Relaxed structures: P63/mmc CaIn2P2(0001) on P-421m BaS3(100)

2 cells of CaIn2P2(0001) on 1 of BaS3(100), with [11-20] along [001]; the film is strained by +3.2% and −1.7% in the plane and −0.3% along its normal. The learned potential PET-MAD placed the film on the substrate, for up to three pairs of terminations. DFT then relaxed up to 6 Å on each side of the interface, with the rest of the substrate held and the rest of the film rigid, and the same atoms of each slab alone.

The interface (6 Ba, 6 Ca, 12 In, 12 P and 18 S atoms), relaxed in r2SCAN+rVV10:
54
Lattice="4.1638 0 0 0 6.8689 0 0 0 60.48" pbc="T T F"
S 2.135 1.434 7.641
S 3.255 0.137 8.777
Ba 4.144 3.363 9.111
S 2.137 5.71 10.027
S 1.987 2.168 11.183
Ba 4.136 6.821 12.342
S 0.856 3.409 12.41
S 1.986 4.665 13.602
S 2.177 1.231 14.575
S 3.3 0 15.806
Ba 0 3.434 15.806
S 2.177 5.638 17.037
S 1.986 2.204 18.01
Ba 0 0 19.241
S 0.864 3.434 19.241
S 1.986 4.665 20.471
S 2.177 1.231 21.444
Ba 0.006 3.425 22.617
S 3.32 6.826 22.629
S 2.211 5.543 23.874
S 1.13 3.054 25.488
Ba 0.145 0.07 25.869
S 0.041 2.828 27.26
S 2.27 5.895 27.787
In 0.934 4.068 29.285
In 2.636 0.431 29.764
P 2.849 2.833 30.528
P 0.549 6.143 30.881
Ca 0.645 1.671 32.452
Ca 2.668 5.035 32.558
P 2.692 0.492 34.294
P 0.61 3.927 34.294
In 2.69 2.81 35.458
In 0.608 6.245 35.458
In 2.691 2.814 38.239
In 0.61 6.248 38.239
P 2.692 0.496 39.404
P 0.61 3.93 39.404
Ca 0.61 1.633 41.187
Ca 2.692 5.067 41.187
P 2.691 2.775 42.971
P 0.609 6.209 42.971
In 2.692 0.457 44.138
In 0.61 3.892 44.138
In 2.692 0.453 46.921
In 0.61 3.888 46.921
P 2.692 2.772 48.087
P 0.61 6.206 48.087
Ca 0.613 1.645 49.895
Ca 2.695 5.08 49.895
P 2.693 0.521 51.619
P 0.612 3.956 51.619
In 2.691 2.853 52.859
In 0.609 6.287 52.859

The slab of P-421m BaS3(100) alone (6 Ba and 18 S atoms), relaxed in r2SCAN+rVV10:
24
Lattice="4.1638 0 0 0 6.8689 0 0 0 33.6" pbc="T T F"
S 2.135 1.434 6.916
S 3.255 0.137 8.052
Ba 4.144 3.363 8.387
S 2.137 5.71 9.303
S 1.987 2.168 10.458
Ba 4.136 6.821 11.617
S 0.856 3.409 11.685
S 1.986 4.665 12.878
S 2.177 1.231 13.851
S 3.3 0 15.081
Ba 0 3.434 15.081
S 2.177 5.638 16.312
S 1.986 2.204 17.285
Ba 0 0 18.516
S 0.864 3.434 18.516
S 1.986 4.665 19.747
S 2.177 1.231 20.719
S 3.309 6.85 21.918
Ba 0.024 3.391 22.001
S 2.18 5.613 23.15
S 2.024 2.282 24.283
Ba 0.025 6.8 25.221
S 0.897 3.588 25.515
S 2.03 4.861 26.672

The strained slab of P63/mmc CaIn2P2(0001) alone (6 Ca, 12 In and 12 P atoms), relaxed in r2SCAN+rVV10:
30
Lattice="4.1638 0 0 0 6.8689 0 0 0 38.4" pbc="T T F"
In 0.611 3.71 7.231
In 2.691 0.518 8.358
P 0.61 6.061 8.848
P 2.692 2.854 9.014
Ca 0.609 1.716 10.775
Ca 2.691 5.013 10.796
P 2.691 0.512 12.568
P 0.609 3.947 12.568
In 2.69 2.83 13.732
In 0.608 6.265 13.732
In 2.691 2.834 16.514
In 0.609 6.268 16.514
P 2.691 0.516 17.678
P 0.609 3.95 17.678
Ca 0.609 1.653 19.461
Ca 2.691 5.087 19.461
P 2.691 2.795 21.245
P 0.609 6.229 21.245
In 2.692 0.477 22.412
In 0.61 3.912 22.412
In 2.692 0.473 25.195
In 0.61 3.908 25.195
P 2.691 2.792 26.361
P 0.609 6.226 26.361
Ca 0.612 1.665 28.17
Ca 2.694 5.1 28.17
P 2.693 0.541 29.893
P 0.611 3.976 29.893
In 2.69 2.873 31.133
In 0.608 6.307 31.133
